Relaxed structures: P-6m2 WN(10-10) on I-42m Cu2HgSiTe4(001)

9 cells of WN(10-10) on 2 of Cu2HgSiTe4(001), with [1-210] along [110]; the film is strained by +1.4% and −0.1% in the plane and −0.3% along its normal. The learned potential PET-MAD placed the film on the substrate, for up to three pairs of terminations. DFT then relaxed up to 6 Å on each side of the interface, with the rest of the substrate held and the rest of the film rigid, and the same atoms of each slab alone.

The interface (16 Cu, 8 Hg, 45 N, 8 Si, 32 Te and 45 W atoms), relaxed in r2SCAN+rVV10:
154
Lattice="6.1213 6.1213 0 -6.1213 6.1213 0 0 0 48" pbc="T T F"
Te -1.153 1.529 6.879
Te 1.196 4.625 6.879
Cu -3.062 6.167 6.851
Cu 3.059 6.167 6.851
Te -1.153 7.65 6.879
Te 1.196 10.746 6.879
Hg -3.069 9.167 8.377
Hg 3.053 9.167 8.377
Si -0.002 6.12 8.542
Si 6.12 6.12 8.542
Te -1.434 4.707 10.095
Te 4.687 4.707 10.095
Te -4.695 7.532 10.103
Te 1.426 7.532 10.103
Cu 0 3.061 11.448
Cu -3.061 6.121 11.448
Cu 3.061 6.121 11.448
Cu 0 9.182 11.448
Te -1.658 1.659 12.799
Te -4.463 4.463 12.799
Te 1.658 4.463 12.799
Te -1.659 7.78 12.799
Hg 0 0 14.396
Si -3.061 3.061 14.396
Si 3.061 3.061 14.396
Hg 0 6.121 14.396
Te 1.659 1.659 15.994
Te -1.659 4.463 15.994
Te 4.463 4.463 15.994
Te 1.658 7.78 15.994
Cu 0 3.061 17.345
Cu -3.061 6.121 17.345
Cu 3.061 6.121 17.345
Cu 0 9.182 17.345
Te -1.402 1.402 18.695
Te -4.719 4.719 18.695
Te 1.402 4.719 18.695
Te -1.402 7.523 18.695
Si 0 0 20.293
Hg -3.061 3.061 20.293
Hg 3.061 3.061 20.293
Si 0 6.121 20.293
Te 1.402 1.402 21.891
Te -1.402 4.719 21.891
Te 4.719 4.719 21.891
Te 1.402 7.523 21.891
Cu 0 3.061 23.241
Cu -3.061 6.121 23.241
Cu 3.061 6.121 23.241
Cu 0 9.182 23.241
Te -1.636 1.636 24.602
Te 1.664 4.494 24.591
Te -1.664 7.779 24.571
Te 1.607 10.62 24.567
Si 2.997 9.163 26.113
Hg -0.053 6.1 26.219
Si -2.99 9.25 26.171
Hg -6.038 6.191 26.328
Te -1.987 4.633 27.693
Te 1.798 7.605 27.733
Te 1.679 1.88 27.836
Te -1.554 10.563 27.838
Cu -0.082 3.417 28.886
Cu 0.147 9.006 29.08
N -0.683 3.767 30.722
N -0.72 7.892 30.719
N 1.295 9.92 30.725
N 1.328 1.714 30.835
N 3.338 3.785 30.799
N -2.77 5.845 30.778
N 1.314 5.833 30.763
N 5.392 5.843 30.779
N 3.371 7.877 30.779
W 1.327 7.862 31.438
W -0.725 1.733 31.48
W -2.778 3.791 31.452
W 1.326 3.786 31.465
W -4.795 5.838 31.477
W -0.726 5.843 31.458
W 3.35 5.835 31.46
W -2.774 7.872 31.47
W -0.738 9.931 31.462
N 0.295 0.713 33.146
N -1.74 2.784 33.111
N 2.343 2.774 33.141
N -3.794 4.815 33.12
N 0.297 4.809 33.112
N 4.357 4.835 33.139
N -1.738 6.86 33.119
N 2.334 6.856 33.123
N 0.298 8.89 33.1
W 0.295 2.772 33.88
W -1.745 4.815 33.871
W 2.333 4.815 33.894
W -3.781 6.854 33.902
W 0.297 6.856 33.876
W 4.376 6.859 33.892
W -1.737 8.901 33.884
W 2.339 8.897 33.867
W 0.286 10.921 33.891
N 1.31 1.757 35.55
N -0.731 3.797 35.55
N 3.35 3.798 35.55
N -2.771 5.838 35.55
N 1.31 5.838 35.55
N 5.391 5.838 35.55
N -0.731 7.878 35.55
N 3.35 7.878 35.55
N 1.31 9.919 35.55
W -0.733 1.76 36.362
W -2.773 3.8 36.362
W 1.308 3.8 36.362
W -4.813 5.841 36.362
W -0.732 5.841 36.362
W 3.348 5.841 36.362
W -2.773 7.881 36.362
W 1.308 7.881 36.362
W -0.733 9.922 36.362
N 0.287 0.744 37.994
N -1.754 2.784 37.994
N 2.327 2.784 37.994
N -3.794 4.824 37.994
N 0.287 4.824 37.994
N 4.368 4.824 37.994
N -1.754 6.865 37.994
N 2.327 6.865 37.994
N 0.287 8.905 37.994
W 0.286 2.787 38.832
W -1.755 4.827 38.832
W 2.326 4.827 38.832
W -3.795 6.868 38.832
W 0.286 6.868 38.832
W 4.367 6.868 38.832
W -1.755 8.908 38.832
W 2.326 8.908 38.832
W 0.286 10.948 38.832
N 1.307 1.764 40.484
N -0.733 3.805 40.484
N 3.348 3.805 40.484
N -2.774 5.845 40.484
N 1.307 5.845 40.484
N 5.388 5.845 40.484
N -0.733 7.886 40.484
N 3.348 7.886 40.484
N 1.307 9.926 40.484
W -0.733 1.764 41.181
W -2.774 3.804 41.181
W 1.307 3.804 41.181
W -4.814 5.844 41.181
W -0.733 5.844 41.181
W 3.348 5.844 41.181
W -2.774 7.885 41.181
W 1.307 7.885 41.181
W -0.733 9.925 41.181

The strained slab of P-6m2 WN(10-10) alone (45 N and 45 W atoms), relaxed in r2SCAN+rVV10:
90
Lattice="6.1213 6.1213 0 -6.1213 6.1213 0 0 0 24" pbc="T T F"
N 1.303 1.782 6.779
N -0.737 3.822 6.78
N 3.344 3.822 6.779
N -2.778 5.862 6.779
N 1.303 5.862 6.78
N 5.384 5.862 6.78
N -0.737 7.903 6.78
N 3.344 7.903 6.779
N 1.303 9.943 6.779
W -0.74 1.779 7.468
W -2.781 3.819 7.468
W 1.3 3.819 7.468
W -4.821 5.86 7.468
W -0.74 5.86 7.468
W 3.341 5.86 7.468
W -2.781 7.9 7.468
W 1.3 7.9 7.468
W -0.74 9.94 7.468
N 0.283 0.763 9.133
N -1.757 2.803 9.133
N 2.324 2.803 9.133
N -3.797 4.844 9.133
N 0.284 4.843 9.133
N 4.364 4.843 9.133
N -1.757 6.884 9.133
N 2.324 6.884 9.133
N 0.283 8.925 9.133
W 0.285 2.803 9.893
W -1.756 4.844 9.892
W 2.325 4.844 9.892
W -3.796 6.884 9.892
W 0.285 6.884 9.892
W 4.365 6.884 9.892
W -1.756 8.924 9.892
W 2.325 8.925 9.892
W 0.284 10.965 9.892
N 1.302 1.782 11.561
N -0.739 3.823 11.561
N 3.342 3.823 11.561
N -2.779 5.863 11.561
N 1.302 5.863 11.561
N 5.383 5.863 11.561
N -0.739 7.904 11.561
N 3.342 7.904 11.561
N 1.302 9.944 11.561
W -0.741 1.785 12.373
W -2.781 3.826 12.373
W 1.3 3.826 12.373
W -4.821 5.866 12.373
W -0.741 5.866 12.373
W 3.34 5.866 12.373
W -2.781 7.906 12.373
W 1.3 7.906 12.373
W -0.741 9.947 12.373
N 0.279 0.769 14.005
N -1.762 2.809 14.005
N 2.319 2.809 14.005
N -3.802 4.85 14.005
N 0.279 4.85 14.005
N 4.36 4.85 14.005
N -1.762 6.89 14.005
N 2.319 6.89 14.005
N 0.279 8.931 14.005
W 0.277 2.812 14.842
W -1.763 4.853 14.842
W 2.318 4.853 14.842
W -3.803 6.893 14.842
W 0.278 6.893 14.842
W 4.358 6.893 14.842
W -1.763 8.933 14.842
W 2.318 8.933 14.842
W 0.277 10.974 14.842
N 1.299 1.79 16.494
N -0.741 3.83 16.494
N 3.339 3.83 16.494
N -2.782 5.871 16.494
N 1.299 5.871 16.494
N 5.38 5.871 16.494
N -0.741 7.911 16.494
N 3.339 7.911 16.494
N 1.299 9.951 16.494
W -0.741 1.789 17.192
W -2.782 3.829 17.192
W 1.299 3.829 17.192
W -4.822 5.87 17.192
W -0.741 5.87 17.192
W 3.34 5.87 17.192
W -2.782 7.91 17.192
W 1.299 7.91 17.192
W -0.741 9.951 17.192
